Relaxed structures: La2CoAl8

In La2CoAl8, one Al atom in 24 (site 3 of 3) was replaced by Ga or Hg. All runs used one cell of 33 atoms, in which the atoms and the lattice relaxed.

La2CoAl8 (Cmmm), relaxed in PBEsol (our DFT code):
{"group": "Cmmm", "cell": {"a": 6.078, "b": 6.091, "c": 11.459}, "sites": [["Al", "4f", 0.25, 0.25, 0.5], ["Al", "4l", 0, 0.5, 0.3003], ["Al", "8m", 0.25, 0.25, 0.1119], ["Co", "2a", 0, 0, 0], ["La", "4k", 0, 0, 0.304]]}

La2CoAl8 (Cmmm), relaxed in r2SCAN (our DFT code):
{"group": "Cmmm", "cell": {"a": 6.118, "b": 6.132, "c": 11.529}, "sites": [["Al", "4f", 0.25, 0.25, 0.5], ["Al", "4l", 0, 0.5, 0.2984], ["Al", "8m", 0.25, 0.25, 0.111], ["Co", "2a", 0, 0, 0], ["La", "4k", 0, 0, 0.3036]]}

La2CoAl8 (Cmmm), relaxed in r2SCAN-L (VASP):
{"group": "Cmmm", "cell": {"a": 6.103, "b": 6.116, "c": 11.494}, "sites": [["Al", "4f", 0.25, 0.25, 0.5], ["Al", "4l", 0, 0.5, 0.2965], ["Al", "8m", 0.25, 0.25, 0.1112], ["Co", "2a", 0, 0, 0], ["La", "4k", 0, 0, 0.3038]]}

Ga substituting for Al (site 3 of 3) in La2CoAl8 (Cmmm), 1 in 24, relaxed in PBEsol (our DFT code):
33
Lattice="4.3094 4.3063 0 -4.2964 8.5997 0 0 0 11.4471" pbc="T T T"
Co 0.003 4.311 0
Co 0.014 12.897 0
Ga 0.002 2.151 1.294
Al 2.157 4.304 1.277
Al 0.01 6.454 1.279
Al -2.133 8.59 1.277
Al 2.15 8.618 1.277
Al 0.007 10.754 1.279
Al -2.146 6.451 3.443
La 0.003 0.015 3.464
La 0.002 4.287 3.464
Al 2.142 6.451 3.463
La 0.009 8.604 3.481
Al -2.124 10.757 3.463
Al 0.002 2.151 5.724
Al -2.145 4.304 5.721
Al 2.157 4.304 5.718
Al 0.006 6.448 5.719
Al -2.147 8.598 5.721
Al 0.011 10.76 5.719
La 0.001 0.004 7.969
La 0.003 4.298 7.969
Al -2.146 6.451 8.008
Al 2.156 6.454 8.009
La 0.009 8.604 7.963
Al -2.139 10.754 8.009
Al 0.002 2.151 10.195
Al 2.157 4.304 10.161
Al 0.004 6.452 10.163
Al -2.143 8.602 10.161
Al 2.16 8.606 10.161
Al 0.013 10.756 10.163
Co 0.009 8.604 11.443

Ga substituting for Al (site 3 of 3) in La2CoAl8 (Cmmm), 1 in 24, relaxed in r2SCAN (our DFT code):
33
Lattice="4.3384 4.3359 0 -4.3238 8.657 0 0 0 11.5182" pbc="T T T"
Ga 0.002 2.165 1.289
Al 2.172 4.333 1.273
Al 0.014 6.498 1.276
Al -2.144 8.641 1.273
Al 2.163 8.682 1.273
Al 0.006 10.826 1.276
Al -2.159 6.494 3.437
La 0.003 0.015 3.481
La 0.002 4.316 3.481
Al 2.154 6.494 3.475
La 0.01 8.662 3.498
Al -2.135 10.83 3.475
Al 0.002 2.165 5.76
Al -2.158 4.333 5.756
Al 2.172 4.333 5.753
Al 0.01 6.49 5.753
Al -2.161 8.655 5.756
Al 0.01 10.833 5.753
La 0.001 0.004 8.022
La 0.004 4.327 8.022
La 0.01 8.662 8.016
Al -2.159 6.494 8.082
Al 2.171 6.498 8.078
Al -2.152 10.826 8.078
Al 2.172 4.333 10.234
Al 0.005 6.496 10.236
Al -2.155 8.661 10.234
Al 2.175 8.663 10.234
Al 0.015 10.828 10.236
Al 0.002 2.165 10.268
Co 0.004 4.342 11.517
Co 0.01 8.662 11.513
Co 0.016 12.982 11.517

Ga substituting for Al (site 3 of 3) in La2CoAl8 (Cmmm), 1 in 24, relaxed in HSE06 (our DFT code):
33
Lattice="4.3281 4.327 0 -4.3113 8.6372 0 0 0 11.5089" pbc="T T T"
Ga 0.003 2.161 1.293
Al 2.167 4.324 1.268
Al 0.017 6.484 1.27
Al -2.139 8.621 1.269
Al 2.162 8.665 1.269
Al 0.005 10.802 1.27
Al -2.153 6.479 3.439
La 0.002 0.011 3.482
La 0.004 4.311 3.482
Al 2.155 6.482 3.467
La 0.011 8.643 3.496
Al -2.133 10.804 3.467
Al 0.003 2.161 5.755
Al -2.152 4.323 5.752
Al 2.167 4.324 5.75
Al 0.009 6.477 5.751
Al -2.154 8.635 5.752
Al 0.013 10.808 5.751
La 0.001 0.004 8.016
La 0.004 4.317 8.016
La 0.011 8.643 8.01
Al 2.167 2.165 8.067
Al -2.153 6.479 8.07
Al 2.167 6.483 8.067
Al 2.167 4.324 10.229
Al 0.005 6.482 10.231
Al -2.148 8.642 10.23
Al 2.17 8.644 10.23
Al 0.018 10.803 10.231
Al 0.003 2.161 10.264
Co 0.005 4.336 11.506
Co 0.011 8.643 11.504
Co 0.017 12.95 11.506

Hg substituting for Al (site 3 of 3) in La2CoAl8 (Cmmm), 1 in 24, relaxed in PBEsol (our DFT code):
33
Lattice="4.2971 4.3471 0 -4.2834 8.6807 0 0 0 11.5002" pbc="T T T"
Co 0.009 8.685 0.002
Hg 0.002 2.171 1.347
Al 2.151 4.345 1.257
Al -2.131 4.404 1.274
Al 0.04 6.529 1.274
Al -2.148 8.62 1.274
Al -0.022 10.842 1.274
Al -2.139 6.512 3.448
La 0.015 4.383 3.518
La 0.009 8.685 3.492
La 0.003 12.987 3.518
Al 2.164 6.532 3.555
Al -2.145 10.838 3.555
Al 0.002 2.171 5.743
Al -2.139 4.341 5.749
Al -2.14 8.683 5.749
Al 2.151 4.345 5.767
Al 0.001 6.523 5.758
Al 0.018 10.847 5.758
Al 2.149 2.177 8.028
La 0.001 4.34 8.008
Al -2.139 6.512 8.023
Al 2.152 6.512 8.028
La -4.279 8.683 8.008
La 0.009 8.685 7.993
Al 0.002 2.171 10.24
Al 2.151 4.345 10.189
Al -2.15 4.364 10.207
Al 0.017 6.545 10.199
Al -2.129 8.66 10.207
Al 0.001 10.825 10.199
Co 0.008 4.459 11.431
Co 0.011 12.911 11.431

Hg substituting for Al (site 3 of 3) in La2CoAl8 (Cmmm), 1 in 24, relaxed in r2SCAN (our DFT code):
33
Lattice="4.3273 4.3799 0 -4.3127 8.7454 0 0 0 11.5763" pbc="T T T"
Al 2.166 4.378 1.247
Hg 0.002 2.188 1.339
Al -2.152 4.457 1.265
Al 0.043 6.579 1.268
Al -2.156 8.663 1.265
Al -0.023 10.921 1.268
Al -2.154 6.56 3.425
La 0.013 4.413 3.534
La 0.01 8.75 3.51
La 0.006 13.087 3.534
Al 2.174 6.578 3.616
Al -2.154 10.922 3.616
Al 0.002 2.188 5.779
Al -2.153 4.365 5.785
Al 2.166 4.378 5.802
Al 0 6.57 5.792
Al -2.155 8.755 5.785
Al 0.02 10.931 5.792
La 0.01 8.75 8.047
Al 2.164 2.194 8.098
La 0.001 4.374 8.064
Al -2.154 6.56 8.104
Al 2.169 6.561 8.098
La -4.309 8.747 8.064
Al 0.002 2.188 10.308
Al -2.164 4.392 10.283
Al 2.166 4.378 10.265
Al 0.017 6.596 10.276
Al -2.143 8.729 10.283
Al 0.003 10.905 10.276
Co 0.009 4.5 11.505
Co 0.011 13 11.505
Co 0.01 8.75 11.575

Hg substituting for Al (site 3 of 3) in La2CoAl8 (Cmmm), 1 in 24, relaxed in HSE06 (our DFT code):
33
Lattice="4.3155 4.3701 0 -4.2979 8.7228 0 0 0 11.5732" pbc="T T T"
Co 0.012 8.729 -0.001
Al 2.161 4.367 1.243
Hg 0.003 2.182 1.347
Al -2.138 4.444 1.262
Al 0.051 6.564 1.263
Al -2.154 8.643 1.262
Al -0.028 10.894 1.263
Al -2.146 6.544 3.437
La 0.016 4.407 3.537
La 0.012 8.729 3.508
La 0.008 13.051 3.537
Al 2.175 6.564 3.599
Al -2.151 10.893 3.599
Al 0.003 2.182 5.78
Al 2.161 4.367 5.802
Al -0.004 6.555 5.792
Al -2.147 8.736 5.785
Al 2.17 8.721 5.785
Al 0.028 10.902 5.792
La 0.012 8.729 8.046
Al 2.158 2.189 8.089
La 0.002 4.362 8.062
Al -2.146 6.544 8.094
Al 2.163 6.545 8.089
La -4.294 8.725 8.062
Al 0.003 2.182 10.317
Al -2.157 4.385 10.286
Al 2.161 4.367 10.266
Al 0.02 6.58 10.277
Al -2.135 8.702 10.286
Al 0.004 10.877 10.277
Co 0.011 4.498 11.501
Co 0.013 12.959 11.501
